Relaxed point defects in HfTi2B6 (R-3m)

Each is one defect in a periodic cell, named by the atoms that it adds and removes. Nearby atoms may have rearranged, and its site needn't be the most stable one. Unless it was free, the lattice is the bulk crystal's, which may come from another functional.

One interstitial H atom (B48HHf8Ti16), relaxed in r2SCAN with the lattice free:
73
Lattice="-5.3116 3.0666 6.6684 -5.3111 -3.0664 -6.6681 -0.0001 -6.1329 6.6682" pbc="T T T"
Ti -5.308 -3.067 -3.342
B -6.189 -4.593 -1.675
B -4.433 -4.594 -1.677
B -7.066 -3.069 -1.677
B -3.552 -3.069 -1.678
B -6.19 -1.544 -1.675
B -4.433 -1.543 -1.678
Ti -5.313 -6.136 -0.01
Ti -5.31 -3.068 -0.006
Ti -7.964 -1.534 -0.011
Ti -2.677 -1.497 -0.016
H -1.719 -2.988 0.296
B -6.19 -7.655 1.659
B -4.432 -7.659 1.658
B -7.069 -6.135 1.659
B -3.555 -6.14 1.66
B -6.191 -4.613 1.66
B -4.436 -4.616 1.661
B -8.839 -3.058 1.66
B -7.085 -3.059 1.658
B -3.554 -3.061 1.68
B -1.779 -3.058 1.691
B -9.718 -1.532 1.662
B -6.209 -1.534 1.659
B -4.419 -1.532 1.66
B -0.881 -1.508 1.698
B -8.843 -0.011 1.659
B -7.087 -0.012 1.657
B -3.537 -0.007 1.66
B -1.776 -0.004 1.66
Ti -5.313 -6.135 3.327
Ti -7.965 -4.604 3.325
Ti -2.657 -4.606 3.32
Hf -5.313 -3.068 3.328
Ti -7.966 -1.537 3.326
Ti -2.655 -1.531 3.323
Ti -5.309 -0.001 3.322
B -7.068 -0.007 4.948
B -8.844 -6.125 4.993
B -7.087 -6.125 4.992
B -3.536 -6.12 4.988
B -1.776 -6.12 4.989
B -9.726 -4.604 4.992
B -6.208 -4.603 4.993
B -4.414 -4.6 4.992
B -0.896 -4.601 4.993
B -8.847 -3.083 4.989
B -7.088 -3.083 4.991
B -3.533 -3.078 4.993
B -1.774 -3.079 4.989
B -6.189 -1.527 4.991
B -4.426 -1.527 4.99
B -3.546 -0.002 4.987
B -6.187 1.524 4.984
B -4.426 1.522 4.99
Hf -5.313 -6.133 6.659
Ti -7.966 -4.605 6.66
Ti -2.654 -4.599 6.661
Ti -5.309 -3.069 6.659
Hf -7.98 -1.56 6.657
Hf -2.651 -1.537 6.659
Ti -5.264 -0.003 6.654
B -6.19 -4.594 8.327
B -4.431 -4.591 8.327
B -7.07 -3.075 8.327
B -3.549 -3.069 8.327
B -4.425 -1.549 8.329
B -6.181 -1.567 8.35
Hf -7.968 -4.6 9.993
Hf -2.653 -4.599 9.994
Ti -5.311 -3.07 9.997
Hf -5.306 -0.003 9.991
Hf -5.311 -3.069 13.328
